Relaxed surfaces of BiInO3 (Pna21)

Miller indices refer to the conventional cell with roughly a = 5.9 Å, b = 5.6 Å, c = 8.5 Å. A slab's termination, or an adsorbate's site, needn't be the most stable one. Unless it was free, the lattice is the bulk crystal's, which may come from another functional.

A (100) slab with OH added as an adsorbate (Bi8HIn8O25, net moment 1 μB), relaxed in r2SCAN with the first 28 atoms held:
42
Lattice="5.6249 0 0 0 8.4365 0 0 0 25.8501" pbc="T T F"
O 4.416 1.723 6.132
O 4.654 5.834 6.189
Bi 5.372 8.381 6.667
O 2.126 3.949 6.853
In 2.785 2.003 7.319
In 2.923 5.917 7.319
Bi 0.019 4.327 7.373
O 3.473 8.022 7.556
O 1.017 1.128 8.186
O 0.996 6.133 8.179
O 3.946 5.332 9.089
O 3.692 1.858 9.247
Bi 2.9 8.319 9.829
O 0.702 3.833 9.884
In 0.059 1.817 10.068
In 0.05 5.971 10.205
O 5.026 8.043 10.363
Bi 2.83 4.14 10.641
O 1.919 6.051 11.243
O 1.722 1.155 11.353
O 4.534 5.373 11.998
O 4.731 1.833 12.107
Bi 0.018 8.359 12.709
O 2.214 3.825 12.987
In 2.863 1.752 13.145
In 2.871 6.035 13.282
Bi 0.087 4.101 13.521
O 3.515 8.051 13.466
O 0.883 6.083 14.091
O 1.171 1.069 14.28
O 3.956 5.282 14.985
O 3.837 1.947 15.175
O 0.714 3.848 15.83
Bi 2.916 0.024 15.906
In 0.168 1.763 16.016
In 0.074 6.148 16.114
O 4.946 8.156 16.437
Bi 2.864 4.358 16.595
O 2.045 6.332 16.81
O 1.815 1.241 17.192
O 4.645 5.369 17.781
H 4.321 6.087 18.337

A (100) slab with OH added as an adsorbate (Bi8HIn8O25, net moment 1 μB), relaxed in r2SCAN with the first 28 atoms held:
42
Lattice="5.6249 0 0 0 8.4365 0 0 0 25.8501" pbc="T T F"
O 4.416 1.723 6.132
O 4.654 5.834 6.189
Bi 5.372 8.381 6.667
O 2.126 3.949 6.853
In 2.785 2.003 7.319
In 2.923 5.917 7.319
Bi 0.019 4.327 7.373
O 3.473 8.022 7.556
O 1.017 1.128 8.186
O 0.996 6.133 8.179
O 3.946 5.332 9.089
O 3.692 1.858 9.247
Bi 2.9 8.319 9.829
O 0.702 3.833 9.884
In 0.059 1.817 10.068
In 0.05 5.971 10.205
O 5.026 8.043 10.363
Bi 2.83 4.14 10.641
O 1.919 6.051 11.243
O 1.722 1.155 11.353
O 4.534 5.373 11.998
O 4.731 1.833 12.107
Bi 0.018 8.359 12.709
O 2.214 3.825 12.987
In 2.863 1.752 13.145
In 2.871 6.035 13.282
Bi 0.087 4.101 13.521
O 3.515 8.051 13.466
O 0.892 6.085 14.053
O 1.04 1.257 14.178
O 3.796 2.359 15.246
O 3.899 5.321 15.172
In 0.069 1.705 15.925
O 0.802 3.898 15.873
In 0.057 6.203 15.953
O 4.925 8.151 16.386
Bi 2.826 3.84 16.51
Bi 2.808 8.231 16.918
O 1.765 6.366 17.104
O 1.708 1.63 17.22
O 3.504 8.247 18.858
H 2.762 8.412 19.453

A (100) slab with OH added as an adsorbate (Bi8HIn8O25, net moment 1 μB), relaxed in HSE06+D4 with the first 28 atoms held:
42
Lattice="5.6249 0 0 0 8.4365 0 0 0 25.8501" pbc="T T F"
O 4.416 1.723 6.132
O 4.654 5.834 6.189
Bi 5.372 8.381 6.667
O 2.126 3.949 6.853
In 2.785 2.003 7.319
In 2.923 5.917 7.319
Bi 0.019 4.327 7.373
O 3.473 8.022 7.556
O 1.017 1.128 8.186
O 0.996 6.133 8.179
O 3.946 5.332 9.089
O 3.692 1.858 9.247
Bi 2.9 8.319 9.829
O 0.702 3.833 9.884
In 0.059 1.817 10.068
In 0.05 5.971 10.205
O 5.026 8.043 10.363
Bi 2.83 4.14 10.641
O 1.919 6.051 11.243
O 1.722 1.155 11.353
O 4.534 5.373 11.998
O 4.731 1.833 12.107
Bi 0.018 8.359 12.709
O 2.214 3.825 12.987
In 2.863 1.752 13.145
In 2.871 6.035 13.282
Bi 0.087 4.101 13.521
O 3.515 8.051 13.466
O 0.885 6.067 14.07
O 1.179 1.05 14.253
O 3.967 5.276 14.957
O 3.849 1.925 15.154
O 0.725 3.821 15.786
Bi 2.942 0.028 15.853
In 0.184 1.752 15.967
In 0.081 6.153 16.075
O 4.948 8.143 16.368
Bi 2.863 4.375 16.547
O 2.049 6.318 16.74
O 1.818 1.204 17.142
O 4.646 5.366 17.725
H 4.344 6.071 18.303
